Relaxed crystal structures

SbTe2 (C2/m), relaxed in r2SCAN+D4:
{"group": "C2/m", "cell": {"a": 15.697, "b": 4.295, "c": 7.147, "beta": 122.92}, "sites": [["Sb", "4i", 0.7328, 0, 0.2267], ["Te", "4i", 0.0882, 0, 0.217], ["Te", "4i", 0.3767, 0, 0.2403]]}

AsTe2 (C2), relaxed in r2SCAN+D4:
{"group": "C2", "cell": {"a": 15.369, "b": 4.391, "c": 6.112, "beta": 107.81}, "sites": [["As", "4c", 0.6633, 0.06, 0.2765], ["Te", "4c", 0.0239, -0.0599, 0.2356], ["Te", "4c", 0.3015, -0.0559, 0.2868]]}

CdGe5Te6 (P3m1), relaxed in r2SCAN+D4:
{"group": "P3m1", "cell": {"a": 4.244, "c": 21.647}, "sites": [["Cd", "1a", 0, 0, 0], ["Te", "1b", "1/3", "2/3", 0.0628], ["Ge", "1c", "2/3", "1/3", 0.1626], ["Te", "1a", 0, 0, 0.23], ["Ge", "1b", "1/3", "2/3", 0.3293], ["Te", "1c", "2/3", "1/3", 0.3965], ["Ge", "1a", 0, 0, 0.4958], ["Te", "1b", "1/3", "2/3", 0.5629], ["Ge", "1c", "2/3", "1/3", 0.6621], ["Te", "1a", 0, 0, 0.7292], ["Ge", "1b", "1/3", "2/3", 0.8273], ["Te", "1c", "2/3", "1/3", 0.8958]]}

SbTe2 (C2/m), relaxed in r2SCAN+D4:
{"group": "C2/m", "cell": {"a": 15.505, "b": 4.287, "c": 6.151, "beta": 99.79}, "sites": [["Sb", "4i", 0.6803, 0, 0.2281], ["Te", "4i", 0.0367, 0, 0.2207], ["Te", "4i", 0.3256, 0, 0.2991]]}

SbTe2 (C2/m), relaxed in r2SCAN+D4:
{"group": "C2/m", "cell": {"a": 16.855, "b": 4.354, "c": 6.328, "beta": 111.84}, "sites": [["Sb", "4i", 0.1541, 0, 0.0608], ["Te", "4i", 0.2115, 0, 0.7001], ["Te", "4i", 0.4768, 0, 0.1891]]}

SbTe2 (C2/m), relaxed in r2SCAN+rVV10:
{"group": "C2/m", "cell": {"a": 16.762, "b": 4.347, "c": 6.3, "beta": 112.09}, "sites": [["Sb", "4i", 0.1535, 0, 0.06], ["Te", "4i", 0.2115, 0, 0.6983], ["Te", "4i", 0.4784, 0, 0.193]]}

SbTeSe (C2/m), relaxed in r2SCAN+rVV10:
{"group": "C2/m", "cell": {"a": 15.39, "b": 4.214, "c": 6.001, "beta": 108.96}, "sites": [["Sb", "4i", 0.654, 0, 0.2665], ["Te", "4i", 0.0104, 0, 0.2773], ["Se", "4i", 0.2855, 0, 0.2791]]}

BiTeSe (C2/m), relaxed in r2SCAN+rVV10:
{"group": "C2/m", "cell": {"a": 15.576, "b": 4.33, "c": 5.957, "beta": 107.72}, "sites": [["Bi", "4i", 0.6556, 0, 0.2539], ["Te", "4i", 0.0105, 0, 0.2758], ["Se", "4i", 0.2858, 0, 0.2703]]}

SbTeSe (P-1), relaxed in r2SCAN+D4:
{"group": "P-1", "cell": {"a": 7.952, "b": 4.221, "c": 6.024, "alpha": 88.58, "beta": 108.68, "gamma": 104.23}, "sites": [["Sb", "2i", 0.3074, 0.6852, 0.2689], ["Te", "2i", 0.0195, 0.0441, 0.2789], ["Se", "2i", 0.5694, 0.2902, 0.279]]}

SbTeS (P-1), relaxed in r2SCAN+rVV10:
{"group": "P-1", "cell": {"a": 7.743, "b": 4.155, "c": 5.898, "alpha": 88.24, "beta": 107.1, "gamma": 104.05}, "sites": [["Sb", "2i", 0.3207, 0.7025, 0.269], ["Te", "2i", 0.022, 0.0549, 0.2734], ["S", "2i", 0.5754, 0.2909, 0.2975]]}

SbTe2 (C2/m), relaxed in r2SCAN+rVV10:
{"group": "C2/m", "cell": {"a": 15.719, "b": 4.333, "c": 6.328, "beta": 112.39}, "sites": [["Sb", "4i", 0.6403, 0, 0.2608], ["Te", "4i", 0.0019, 0, 0.2823], ["Te", "4i", 0.2796, 0, 0.2613]]}

SbTe2 (C2/m), relaxed in r2SCAN+D4:
{"group": "C2/m", "cell": {"a": 15.816, "b": 4.344, "c": 6.313, "beta": 111.38}, "sites": [["Sb", "4i", 0.6423, 0, 0.2636], ["Te", "4i", 0.0051, 0, 0.2851], ["Te", "4i", 0.2805, 0, 0.2616]]}

BiTe2 (C2/m), relaxed in r2SCAN+D4:
{"group": "C2/m", "cell": {"a": 16.052, "b": 4.471, "c": 6.247, "beta": 107.78}, "sites": [["Bi", "4i", 0.6472, 0, 0.2584], ["Te", "4i", 0.009, 0, 0.2856], ["Te", "4i", 0.2849, 0, 0.2568]]}

SbTe2 (P3m1), relaxed in r2SCAN+D4:
{"group": "P3m1", "cell": {"a": 4.272, "c": 37.849}, "sites": [["Sb", "1a", 0, 0, 0], ["Sb", "1a", 0, 0, 0.1077], ["Sb", "1a", 0, 0, 0.2777], ["Sb", "1b", "1/3", "2/3", 0.3827], ["Sb", "1b", "1/3", "2/3", 0.5533], ["Sb", "1c", "2/3", "1/3", 0.6583], ["Te", "1a", 0, 0, 0.4276], ["Te", "1a", 0, 0, 0.6057], ["Te", "1a", 0, 0, 0.7804], ["Te", "1b", "1/3", "2/3", 0.054], ["Te", "1b", "1/3", "2/3", 0.2328], ["Te", "1b", "1/3", "2/3", 0.7033], ["Te", "1b", "1/3", "2/3", 0.8751], ["Te", "1c", "2/3", "1/3", 0.1527], ["Te", "1c", "2/3", "1/3", 0.3302], ["Te", "1c", "2/3", "1/3", 0.5082], ["Te", "1c", "2/3", "1/3", 0.8278], ["Te", "1c", "2/3", "1/3", 0.955]]}
